Relaxed structures from a DFT study of CoCp adsorbed on Si-terminated CoSi2(111)

They can include metastable forms and reference structures, such as a clean host or a free molecule. Learned potentials proposed many of the starting structures, and made any amorphous part.

A slab (C5Co37H5Si72), relaxed in rev-vdW-DF2 with the first 54 atoms held:
119
Lattice="11.3475 0 0 -5.6737 9.8272 0 0 0 27.5" pbc="T T F"
Si 0 2.184 6
Si 3.783 2.184 6
Si 7.565 2.184 6
Si -1.891 5.46 6
Si 1.891 5.46 6
Si 5.674 5.46 6
Si -3.782 8.735 6
Si 0 8.735 6
Si 3.783 8.735 6
Co 1.891 1.092 6.772
Co 5.674 1.092 6.772
Co 9.456 1.092 6.772
Co 0 4.368 6.772
Co 3.783 4.368 6.772
Co 7.565 4.368 6.772
Co -1.891 7.643 6.772
Co 1.891 7.643 6.772
Co 5.674 7.643 6.772
Si 0 0 7.544
Si 3.783 0 7.544
Si 7.565 0 7.544
Si -1.891 3.276 7.544
Si 1.891 3.276 7.544
Si 5.674 3.276 7.544
Si -3.783 6.552 7.544
Si 0 6.552 7.544
Si 3.783 6.552 7.544
Si 1.891 1.092 9.088
Si 5.674 1.092 9.088
Si 9.456 1.092 9.088
Si 0 4.368 9.088
Si 3.783 4.368 9.088
Si 7.565 4.368 9.088
Si -1.891 7.643 9.088
Si 1.891 7.643 9.088
Si 5.674 7.643 9.088
Co 0 0 9.861
Co 3.783 0 9.861
Co 7.565 0 9.861
Co -1.891 3.276 9.861
Co 1.891 3.276 9.861
Co 5.674 3.276 9.861
Co -3.783 6.552 9.861
Co 0 6.552 9.861
Co 3.783 6.552 9.861
Si 0 2.184 10.633
Si 3.783 2.184 10.633
Si 7.565 2.184 10.633
Si -1.891 5.46 10.633
Si 1.891 5.46 10.633
Si 5.674 5.46 10.633
Si -3.782 8.735 10.633
Si 0 8.735 10.633
Si 3.783 8.735 10.633
Si -1.863 3.258 12.196
Si 1.912 3.263 12.187
Si 5.707 3.263 12.188
Si -3.754 6.536 12.196
Si 0.029 6.536 12.196
Si 3.81 6.534 12.188
Si -5.645 9.811 12.189
Si -1.864 9.804 12.188
Si 1.918 9.812 12.189
Co 0.029 2.169 12.946
Co 3.807 2.168 12.899
Co 7.587 2.171 12.946
Co -1.865 5.444 12.942
Co 1.918 5.442 12.946
Co 5.7 5.441 12.946
Co -3.754 8.722 12.947
Co 0.022 8.723 12.946
Co 3.808 8.72 12.938
Si 1.91 1.078 13.711
Si 5.695 1.079 13.708
Si 9.477 1.078 13.709
Si 0.02 4.356 13.732
Si 3.804 4.357 13.706
Si 7.588 4.357 13.733
Si -1.871 7.629 13.732
Si 1.913 7.632 13.708
Si 5.693 7.632 13.707
Si 3.801 2.172 15.145
Si 0.018 2.166 15.258
Si 7.585 2.167 15.257
Si -1.871 5.449 15.254
Si 1.915 5.452 15.257
Si 5.688 5.453 15.258
Si -3.77 8.728 15.259
Si 0.024 8.727 15.258
Si 3.802 8.723 15.258
Co 1.961 1.113 16.033
Co 5.639 1.113 16.029
Co 9.472 1.082 16.013
Co 3.8 4.297 16.024
Co 1.907 7.633 16.012
Co 5.691 7.633 16.012
Co 0.011 4.361 16.053
Co 7.59 4.362 16.052
Co -1.874 7.626 16.051
Si -1.879 3.262 16.709
Si 1.873 3.288 16.657
Si 5.722 3.288 16.653
Si -3.773 6.547 16.704
Si 0.017 6.548 16.708
Si 3.794 6.537 16.685
Si -5.657 9.822 16.685
Si -1.876 9.782 16.661
Si 1.899 9.821 16.686
Co 3.801 2.174 17.756
H 6.006 1.51 19.445
C 4.966 1.829 19.45
C 3.071 3.16 19.445
C 4.502 3.184 19.442
C 3.823 0.969 19.46
H 1.624 1.438 19.452
C 2.652 1.791 19.455
H 2.419 4.03 19.462
H 5.125 4.075 19.454
H -1.833 9.709 19.503

A slab (C5Co37H5Si72), relaxed in rev-vdW-DF2 with the first 54 atoms held:
119
Lattice="11.3475 0 0 -5.6737 9.8272 0 0 0 27.5" pbc="T T F"
Si 0 2.184 6
Si 3.783 2.184 6
Si 7.565 2.184 6
Si -1.891 5.46 6
Si 1.891 5.46 6
Si 5.674 5.46 6
Si -3.782 8.735 6
Si 0 8.735 6
Si 3.783 8.735 6
Co 1.891 1.092 6.772
Co 5.674 1.092 6.772
Co 9.456 1.092 6.772
Co 0 4.368 6.772
Co 3.783 4.368 6.772
Co 7.565 4.368 6.772
Co -1.891 7.643 6.772
Co 1.891 7.643 6.772
Co 5.674 7.643 6.772
Si 0 0 7.544
Si 3.783 0 7.544
Si 7.565 0 7.544
Si -1.891 3.276 7.544
Si 1.891 3.276 7.544
Si 5.674 3.276 7.544
Si -3.783 6.552 7.544
Si 0 6.552 7.544
Si 3.783 6.552 7.544
Si 1.891 1.092 9.088
Si 5.674 1.092 9.088
Si 9.456 1.092 9.088
Si 0 4.368 9.088
Si 3.783 4.368 9.088
Si 7.565 4.368 9.088
Si -1.891 7.643 9.088
Si 1.891 7.643 9.088
Si 5.674 7.643 9.088
Co 0 0 9.861
Co 3.783 0 9.861
Co 7.565 0 9.861
Co -1.891 3.276 9.861
Co 1.891 3.276 9.861
Co 5.674 3.276 9.861
Co -3.783 6.552 9.861
Co 0 6.552 9.861
Co 3.783 6.552 9.861
Si 0 2.184 10.633
Si 3.783 2.184 10.633
Si 7.565 2.184 10.633
Si -1.891 5.46 10.633
Si 1.891 5.46 10.633
Si 5.674 5.46 10.633
Si -3.782 8.735 10.633
Si 0 8.735 10.633
Si 3.783 8.735 10.633
Si -1.859 3.26 12.196
Si 1.919 3.258 12.195
Si 5.703 3.256 12.194
Si -3.749 6.534 12.195
Si 0.03 6.539 12.174
Si 3.811 6.535 12.195
Si -5.643 9.806 12.194
Si -1.87 9.814 12.179
Si 1.922 9.81 12.182
Co 0.027 2.161 12.947
Co 3.803 2.166 12.947
Co 7.596 2.165 12.943
Co 1.913 5.446 12.944
Co 5.7 5.446 12.934
Co -3.753 8.721 12.948
Co 0.02 8.731 12.924
Co 3.806 8.722 12.938
Co -1.858 5.45 12.953
Si 1.914 1.074 13.726
Si 5.696 1.094 13.721
Si 9.477 1.074 13.721
Si 0.021 4.354 13.7
Si 3.801 4.356 13.707
Si 7.588 4.354 13.704
Si -1.874 7.624 13.722
Si 1.917 7.626 13.71
Si 5.693 7.634 13.712
Si 0.02 8.721 15.144
Si 0.026 2.14 15.257
Si 3.817 2.155 15.261
Si 7.58 2.154 15.26
Si 5.696 5.437 15.251
Si -1.857 5.453 15.286
Si 1.905 5.452 15.27
Si -3.738 8.697 15.267
Si 3.777 8.698 15.257
Co 1.923 1.049 16.045
Co 5.702 1.068 16.036
Co 9.471 1.052 16.04
Co 0.024 4.33 15.992
Co 3.797 4.346 16.006
Co 7.591 4.343 16.002
Co -1.833 7.617 16.031
Co 1.873 7.622 16.014
Co 5.691 7.629 16.01
Si 1.91 3.239 16.659
Si 9.468 3.238 16.655
Si 5.691 3.264 16.665
Si -3.766 6.532 16.665
Si 3.788 6.539 16.66
Si -5.66 9.803 16.686
Si 3.771 0.037 16.832
Si 7.621 0.014 16.818
Si 0.041 6.458 16.934
Co 0.007 8.763 17.411
C -0.054 6.236 18.946
C -0.525 7.65 19.119
H -0.731 5.404 19.17
H -1.571 7.894 19.294
H 1.966 5.352 19.438
C 1.324 6.233 19.433
C 0.598 8.418 19.517
C 1.71 7.515 19.725
H 0.557 9.443 19.885
H 2.712 7.827 20.019
